Relaxed structures: GaAlTe3

Films of GaAlTe3 with (010) faces were cut to different thicknesses. Each has the bulk's composition, and bare surfaces. Indices refer to the conventional cell of the ordered crystal (Cc). The in-plane lattice was held at the bulk's, and all atoms relaxed.

The (010) surface of GaAlTe3 (Cc), 6.3 Å film, relaxed in HSE06 (VASP):
10
Lattice="7.2491 0.0114 0 -2.3075 6.9237 0 0 0 17.3906" pbc="T T F"
Te 6.048 0.907 6.477
Te 1.165 4.234 6.48
Al 1.64 6.616 7.185
Te 4.881 4.283 8.413
Ga 7.103 0.041 8.696
Ga 2.324 3.497 8.694
Te 2.41 0.815 8.978
Al -0.831 3.149 10.205
Te 5.943 0.778 10.91
Te 1.27 4.363 10.914

The (010) surface of GaAlTe3 (Cc), 6.3 Å film, relaxed in PBEsol (GPAW):
10
Lattice="7.1716 0.0051 0 -2.2887 6.8132 0 0 0 17.3906" pbc="T T F"
Te 5.968 0.957 6.483
Te 1.06 4.15 6.554
Al 1.663 6.49 7.359
Te 4.85 4.184 8.206
Ga 7.059 0.021 8.666
Ga 2.329 3.425 8.724
Te 2.408 0.775 9.184
Al -0.778 3.08 10.032
Te 5.79 0.746 10.837
Te 1.238 4.361 10.908

The (010) surface of GaAlTe3 (Cc), 6.3 Å film, relaxed in r2SCAN (VASP):
10
Lattice="7.2648 0.0091 0 -2.3147 6.9255 0 0 0 17.3906" pbc="T T F"
Te 6.064 0.903 6.467
Te 1.171 4.228 6.471
Al 1.639 6.618 7.163
Te 4.888 4.283 8.432
Ga 7.114 0.045 8.694
Ga 2.324 3.503 8.697
Te 2.413 0.815 8.959
Al -0.836 3.151 10.227
Te 5.961 0.77 10.92
Te 1.275 4.361 10.924

The (010) surface of GaAlTe3 (Cc), 12.6 Å film, relaxed in HSE06 (VASP):
20
Lattice="7.2491 0.0114 0 -2.3075 6.9237 0 0 0 23.6877" pbc="T T F"
Te 6.135 0.845 6.283
Te 1.141 4.244 6.578
Al 1.726 6.65 7.094
Te 4.976 4.261 8.491
Ga 7.12 0.062 8.563
Ga 2.451 3.479 8.68
Te 2.44 0.811 8.852
Al 6.055 3.258 10.711
Te 5.936 0.707 10.758
Te 1.223 4.377 10.875
Te 4.848 4.383 12.812
Te 2.311 0.701 12.93
Al 2.43 3.253 12.977
Te 6.065 0.816 14.836
Ga 6.075 3.485 15.008
Ga 3.496 0.056 15.125
Te 1.351 4.255 15.197
Al -1.898 6.645 16.594
Te 4.765 4.249 17.11
Te 2.51 0.84 17.404

The (010) surface of GaAlTe3 (Cc), 12.6 Å film, relaxed in PBEsol (GPAW):
20
Lattice="7.1716 0.0051 0 -2.2887 6.8132 0 0 0 23.6877" pbc="T T F"
Te 6.099 0.876 6.298
Te 1.039 4.193 6.733
Al 1.763 6.574 7.273
Te 4.956 4.141 8.403
Ga 7.091 0.035 8.552
Ga 2.434 3.443 8.793
Te 2.429 0.787 9.057
Te 5.803 0.61 10.729
Al 5.972 3.175 10.671
Te 1.173 4.361 10.956
Te 4.759 4.363 12.731
Te 2.217 0.608 12.959
Al 2.386 3.172 13.017
Te 6.015 0.79 14.631
Ga -1.152 3.441 14.894
Ga 3.505 0.032 15.136
Te 1.37 4.139 15.285
Al -1.822 6.571 16.414
Te 4.625 4.196 16.955
Te 2.513 0.874 17.39

The (010) surface of GaAlTe3 (Cc), 12.6 Å film, relaxed in r2SCAN (VASP):
20
Lattice="7.2648 0.0091 0 -2.3147 6.9255 0 0 0 23.6877" pbc="T T F"
Te 6.15 0.849 6.281
Te 1.147 4.24 6.566
Al 1.725 6.654 7.074
Te 4.983 4.256 8.483
Ga 7.132 0.055 8.561
Ga 2.452 3.479 8.676
Te 2.442 0.809 8.832
Al 6.066 3.26 10.712
Te 5.957 0.704 10.763
Te 1.224 4.383 10.871
Te 4.856 4.387 12.816
Te 2.324 0.699 12.925
Al 2.433 3.255 12.976
Te 6.074 0.813 14.856
Ga 6.084 3.484 15.012
Ga 3.5 0.05 15.126
Te 1.35 4.251 15.205
Al -1.907 6.649 16.614
Te 4.78 4.244 17.121
Te 2.518 0.844 17.407

The (010) surface of GaAlTe3 (Cc), 18.9 Å film, relaxed in HSE06 (VASP):
30
Lattice="7.2491 0.0114 0 -2.3075 6.9237 0 0 0 29.9849" pbc="T T F"
Te 6.149 0.849 6.235
Te 1.162 4.241 6.509
Al 1.739 6.648 7.034
Te 4.994 4.262 8.433
Ga 7.133 0.061 8.514
Ga 2.469 3.478 8.613
Te 2.456 0.81 8.794
Te 5.953 0.709 10.71
Al 6.071 3.258 10.655
Te 1.242 4.378 10.806
Te 4.876 4.385 12.76
Te 2.297 0.713 12.895
Al 2.465 3.261 12.898
Te 6.133 0.784 14.872
Ga 3.582 0.01 15.006
Ga 6.053 3.477 14.979
Te 1.355 4.24 15.113
Te 4.768 4.181 17.09
Al 4.936 6.729 17.087
Te 2.405 0.917 17.225
Te 6.02 0.922 19.179
Te 1.174 4.165 19.275
Al 1.293 6.715 19.33
Te 4.927 4.277 21.191
Ga -0.002 0.01 21.372
Ga 2.354 3.517 21.471
Te 2.523 0.794 21.552
Al -0.731 3.181 22.951
Te 5.94 0.785 23.476
Te 1.371 4.305 23.75

The (010) surface of GaAlTe3 (Cc), 18.9 Å film, relaxed in PBEsol (GPAW):
30
Lattice="7.1716 0.0051 0 -2.2887 6.8132 0 0 0 29.9849" pbc="T T F"
Te 6.119 0.887 6.321
Te 1.067 4.189 6.701
Al 1.769 6.573 7.247
Te 4.978 4.153 8.423
Ga 7.101 0.043 8.581
Ga 2.452 3.447 8.769
Te 2.453 0.793 9.043
Al 5.996 3.187 10.693
Te 5.829 0.626 10.763
Te 1.2 4.381 10.928
Te 4.808 4.369 12.775
Te 2.224 0.642 12.917
Al 2.426 3.196 12.975
Te 6.089 0.717 14.751
Ga 5.991 3.39 14.954
Ga 1.261 6.794 15.031
Te 1.359 4.121 15.234
Al 4.868 6.605 17.01
Te 4.666 4.051 17.068
Te 2.367 0.96 17.21
Te 5.93 0.976 19.057
Te 1.099 4.03 19.222
Al 1.265 6.591 19.292
Te 4.895 4.203 20.942
Ga 0.011 0.037 21.216
Ga 2.371 3.447 21.404
Te 2.536 0.744 21.562
Al -0.672 3.163 22.738
Te 5.798 0.785 23.284
Te 1.389 4.291 23.664

The (010) surface of GaAlTe3 (Cc), 18.9 Å film, relaxed in r2SCAN (VASP):
30
Lattice="7.2648 0.0091 0 -2.3147 6.9255 0 0 0 29.9849" pbc="T T F"
Te 6.163 0.853 6.236
Te 1.169 4.239 6.494
Al 1.736 6.652 7.013
Te 5.004 4.262 8.425
Ga 7.14 0.058 8.519
Ga 2.474 3.478 8.602
Te 2.457 0.81 8.774
Te 5.968 0.71 10.719
Al 6.084 3.263 10.655
Te 1.246 4.381 10.798
Te 4.886 4.387 12.766
Te 2.31 0.708 12.888
Al 2.471 3.261 12.893
Te 6.143 0.774 14.87
Ga 6.063 3.465 14.982
Ga 1.274 6.923 15.003
Te 1.353 4.232 15.115
Te 4.785 4.176 17.097
Al 4.946 6.728 17.092
Te 2.411 0.92 17.219
Te 6.035 0.923 19.187
Te 1.179 4.169 19.266
Al 1.294 6.721 19.33
Te 4.932 4.277 21.211
Ga -0.001 0.011 21.383
Ga 2.35 3.517 21.466
Te 2.529 0.795 21.56
Al -0.739 3.184 22.972
Te 5.959 0.78 23.491
Te 1.373 4.311 23.749
